Relaxed crystal structures

LiFe2F7 (P21/c), relaxed in r2SCAN+U:
{"group": "P2_1/c", "cell": {"a": 12.624, "b": 4.968, "c": 7.299, "beta": 94.85}, "sites": [["Li", "4e", 0.082, 0.2486, 0.3188], ["Fe", "4e", 0.1802, 0.744, 0.6366], ["Fe", "4e", 0.393, 0.2499, 0.2176], ["F", "4e", 0.0525, 0.5771, 0.1835], ["F", "4e", 0.1118, 0.0761, 0.0579], ["F", "4e", 0.178, 0.5954, 0.8924], ["F", "4e", 0.2593, 0.0601, 0.7407], ["F", "4e", 0.3173, 0.5682, 0.6283], ["F", "4e", 0.3919, 0.1242, 0.4675], ["F", "4e", 0.474, 0.5618, 0.303]]}

MgFeF4 (Cmmm), relaxed in r2SCAN+U:
{"group": "Cmmm", "cell": {"a": 6.608, "b": 6.663, "c": 3.155}, "sites": [["Fe", "2a", 0, 0, 0], ["Mg", "2c", 0.5, 0, 0.5], ["F", "4g", 0.3072, 0, 0], ["F", "4j", 0, 0.2065, 0.5]]}

FeAlF5 (C2/m), relaxed in r2SCAN+U:
{"group": "C2/m", "cell": {"a": 9.758, "b": 3.564, "c": 6.2, "beta": 130.08}, "sites": [["Al", "2a", 0, 0, 0], ["Fe", "2d", 0, 0.5, 0.5], ["F", "2b", 0, 0.5, 0], ["F", "4i", 0.0091, 0, 0.7166], ["F", "4i", 0.2396, 0, 0.2541]]}

FeAlF5 (Cmcm), relaxed in r2SCAN+U:
{"group": "Cmcm", "cell": {"a": 3.561, "b": 9.782, "c": 9.418}, "sites": [["Fe", "4a", 0, 0, 0], ["Al", "4c", 0, 0.7065, 0.25], ["F", "4c", 0, 0.1992, 0.25], ["F", "8f", 0, 0.574, 0.1136], ["F", "8f", 0, 0.8343, 0.115]]}

Fe5B2N2F10 (P21), relaxed in r2SCAN+U:
{"group": "P2_1", "cell": {"a": 4.954, "b": 4.38, "c": 20.592, "beta": 92.42}, "sites": [["N", "2a", 0.126, 0, 0.0072], ["N", "2a", 0.6249, -0.0009, -0.0012], ["B", "2a", 0.1256, 0.3324, 0.0002], ["B", "2a", 0.6235, 0.3306, 0.9978], ["Fe", "2a", 0.1875, 0.077, 0.1421], ["F", "2a", 0.4702, 0.7873, 0.1359], ["F", "2a", 0.9055, 0.3703, 0.1347], ["Fe", "2a", 0.6999, 0.5756, 0.2126], ["F", "2a", 0.0058, 0.8678, 0.2185], ["F", "2a", 0.3946, 0.2854, 0.219], ["Fe", "2a", 0.2148, 0.0753, 0.2995], ["F", "2a", 0.5235, 0.7839, 0.2962], ["F", "2a", 0.9054, 0.3676, 0.2961], ["Fe", "2a", 0.7284, 0.5753, 0.3772], ["F", "2a", 0.0383, 0.8654, 0.3792], ["F", "2a", 0.4192, 0.2854, 0.3792], ["Fe", "2a", 0.243, 0.0754, 0.4604], ["F", "2a", 0.553, 0.7851, 0.4589], ["F", "2a", 0.9325, 0.3656, 0.4589]]}

MgFe2F6 (Pnnm), relaxed in r2SCAN+U:
{"group": "Pnnm", "cell": {"a": 4.632, "b": 14.898, "c": 3.224}, "sites": [["Mg", "2a", 0, 0, 0], ["Fe", "4g", 0.2818, 0.6695, 0], ["F", "4g", 0.6129, 0.5772, 0], ["F", "4g", 0.6716, 0.9148, 0], ["F", "4g", -0.0466, 0.7557, 0]]}

NaFe4B2N2F10 (P21), relaxed in r2SCAN+U:
{"group": "P2_1", "cell": {"a": 4.98, "b": 4.41, "c": 20.551, "beta": 91.77}, "sites": [["N", "2a", 0.1256, 0, 0.0038], ["N", "2a", 0.625, -0.0001, -0.001], ["B", "2a", 0.1256, 0.3326, 0.0003], ["B", "2a", 0.624, 0.3314, 0.9995], ["Na", "2a", 0.1772, -0.0027, 0.1398], ["F", "2a", 0.5441, 0.7684, 0.1499], ["F", "2a", 0.8952, 0.3443, 0.1497], ["Fe", "2a", 0.7104, 0.5382, 0.2149], ["F", "2a", 1.0075, 0.8153, 0.2288], ["F", "2a", 0.4122, 0.2676, 0.2236], ["Fe", "2a", 0.2245, 0.0469, 0.2988], ["F", "2a", 0.5416, 0.7532, 0.2959], ["F", "2a", 0.8964, 0.3263, 0.296], ["Fe", "2a", 0.7345, 0.5453, 0.378], ["F", "2a", 0.0465, 0.8307, 0.3793], ["F", "2a", 0.4244, 0.2559, 0.3789], ["Fe", "2a", 0.2448, 0.0442, 0.46], ["F", "2a", 0.5557, 0.7552, 0.4593], ["F", "2a", 0.9337, 0.333, 0.4592]]}

Zn2FeF6 (C2/m), relaxed in r2SCAN+U:
{"group": "C2/m", "cell": {"a": 14.597, "b": 3.178, "c": 4.761, "beta": 95.98}, "sites": [["Fe", "2a", 0, 0, 0], ["Zn", "4i", 0.6612, 0, 0.5528], ["F", "4i", 0.0933, 0, 0.3437], ["F", "4i", 0.5712, 0, 0.8336], ["F", "4i", 0.7626, 0, 0.2844]]}

ZnFeOF3 (P21/m), relaxed in r2SCAN+U:
{"group": "P2_1/m", "cell": {"a": 4.691, "b": 3.111, "c": 9.651, "beta": 89.23}, "sites": [["Fe", "2e", 0.8768, 0.25, 0.8902], ["Zn", "2e", 0.6027, 0.25, 0.3669], ["F", "2e", 0.9342, 0.25, 0.239], ["F", "2e", 0.5827, 0.25, 0.7404], ["O", "2e", 0.226, 0.25, 0.0088], ["F", "2e", 0.2751, 0.25, 0.5138]]}

FeOF (Pnma), relaxed in r2SCAN+U:
{"group": "Pnma", "cell": {"a": 9.61, "b": 3.121, "c": 4.573}, "sites": [["Fe", "4c", 0.1089, 0.25, 0.1379], ["O", "4c", 0.4923, 0.25, 0.7305], ["F", "4c", 0.2604, 0.25, 0.4314]]}
